Relaxed structures from a DFT study of gaseous Pd(acac); name: (acetylacetonato)palladium

They can include metastable forms and fragments. An ion may have rearranged or come apart. Learned potentials proposed many of the starting structures.

The neutral form of Pd(acac) (5 C, 7 H, 2 O and 1 Pd atoms, doublet), relaxed in ωB97X-D3(BJ):
15
pbc="F F F"
Pd 2.679 -1.306 -0.233
C -1.009 -1.225 1.995
C 0.06 -0.907 0.97
O 1.116 -1.606 1.083
C -0.207 0.101 0.018
C 0.612 0.581 -1.028
C 0.068 1.683 -1.914
O 1.784 0.197 -1.332
H -1.911 -0.61 1.875
H -0.594 -1.072 3.003
H -1.278 -2.289 1.911
H -1.185 0.576 0.102
H 0.747 2.548 -1.864
H -0.945 1.998 -1.63
H 0.063 1.332 -2.957

The cation of Pd(acac) (5 C, 7 H, 2 O and 1 Pd atoms, charge +1, singlet), relaxed in ωB97X-D3(BJ):
15
pbc="F F F"
Pd 2.546 -1.227 -0.219
C -0.966 -1.268 2.016
C 0.008 -0.858 0.951
O 1.116 -1.519 0.992
C -0.301 0.146 0.027
C 0.54 0.594 -0.998
C 0.114 1.679 -1.942
O 1.727 0.146 -1.238
H -1.887 -0.675 1.966
H -0.494 -1.143 3.002
H -1.204 -2.336 1.893
H -1.278 0.618 0.112
H 0.825 2.517 -1.872
H -0.899 2.032 -1.716
H 0.153 1.294 -2.973

The anion of Pd(acac) (5 C, 7 H, 2 O and 1 Pd atoms, charge -1, singlet), relaxed in ωB97X-D3(BJ):
15
pbc="F F F"
Pd 3.006 -1.465 -0.267
C -1.045 -1.202 1.988
C 0.085 -0.926 0.983
O 1.104 -1.631 1.134
C -0.177 0.089 0.018
C 0.639 0.584 -1.04
C 0.018 1.697 -1.9
O 1.792 0.245 -1.375
H -1.931 -0.565 1.842
H -0.655 -1.051 3.008
H -1.342 -2.26 1.903
H -1.16 0.561 0.101
H 0.676 2.581 -1.864
H -0.996 1.987 -1.582
H -0.015 1.356 -2.948
